Relaxed point defects in Ca3TeO6 (R-3)

Each is one defect in a periodic cell, named by the atoms that it adds and removes. Nearby atoms may have rearranged, and its site needn't be the most stable one. Unless it was free, the lattice is the bulk crystal's, which may come from another functional.

One O vacancy (Ca24O47Te8), relaxed in r2SCAN+rVV10:
79
Lattice="0 0 -11.0019 -9.3665 5.4077 -14.6692 0 10.8154 14.6692" pbc="T T T"
O -7.616 5.159 -21.255
O -8.344 6.823 -19.17
O -8.793 9.396 -17.189
Ca -7.941 7.279 -17.003
Ca -5.59 4.899 -16.051
O -7.838 5.204 -15.837
O -5.28 4.209 -13.895
O -7.758 10.566 -13.878
O -3.057 2.504 -13.841
O -8.415 6.63 -13.515
Ca -7 8.421 -13.305
Te -4.686 2.708 -12.818
Ca -7.006 5.088 -12.389
O -5.626 6.901 -12.17
O -3.696 4.003 -11.768
O -8.809 9.269 -11.778
O -8.36 12.087 -11.783
O -4.107 6.689 -9.851
O -6.213 8.351 -9.867
O -8.781 14.786 -9.864
Ca -3.263 4.592 -9.626
Ca -8.414 8.693 -9.597
Ca -7.916 12.688 -9.633
Ca -0.905 2.234 -8.878
Ca -6.16 6.25 -8.734
Ca -5.554 10.304 -8.716
O -3.11 2.488 -8.453
O -5.249 4.139 -8.487
O -7.819 10.61 -8.49
Te -4.685 2.709 -7.337
O -5.691 6.82 -6.556
O -3.084 7.883 -6.571
O -5.311 9.624 -6.567
O -3.748 3.937 -6.173
O -8.42 12.049 -6.203
Ca -2.344 5.728 -5.974
Ca -7.029 13.866 -5.965
Te -0.031 0.096 -5.654
Te -4.698 8.112 -5.515
Ca -7.038 10.506 -5.053
Ca -2.455 2.433 -4.943
O -0.948 4.163 -4.844
O -5.625 12.3 -4.826
O -4.076 6.607 -4.455
O -6.313 8.34 -4.464
O -3.705 9.403 -4.47
O -8.807 14.848 -4.5
O -1.546 5.629 -2.548
O -4.099 12.099 -2.515
O -6.233 13.737 -2.532
Ca -8.487 14.088 -2.361
Ca -3.79 5.946 -2.298
Ca -3.235 9.967 -2.293
Ca -1.447 3.565 -1.39
Ca -0.894 7.638 -1.416
Ca -6.124 11.66 -1.384
O -5.269 9.555 -1.161
O -0.589 1.452 -1.129
O -3.145 7.898 -1.146
Te -4.679 8.121 -0.008
Te -9.364 16.217 -0.008
O -1.015 4.138 0.766
O -0.59 6.926 0.763
O -5.66 12.239 0.77
O -3.726 9.344 1.145
Ca -2.319 11.133 1.339
Te -0.003 5.418 1.829
Ca -2.354 7.807 2.278
O -0.951 9.599 2.501
O -1.621 5.647 2.867
O -4.065 12.015 2.895
O -6.305 13.725 2.875
O -1.532 11.027 4.821
Ca -3.796 11.328 5.048
Ca -1.459 8.926 5.941
O -0.58 6.82 6.138
Te -0.004 5.414 7.32
O -1.066 9.427 8.075
O -1.71 11.123 10.163
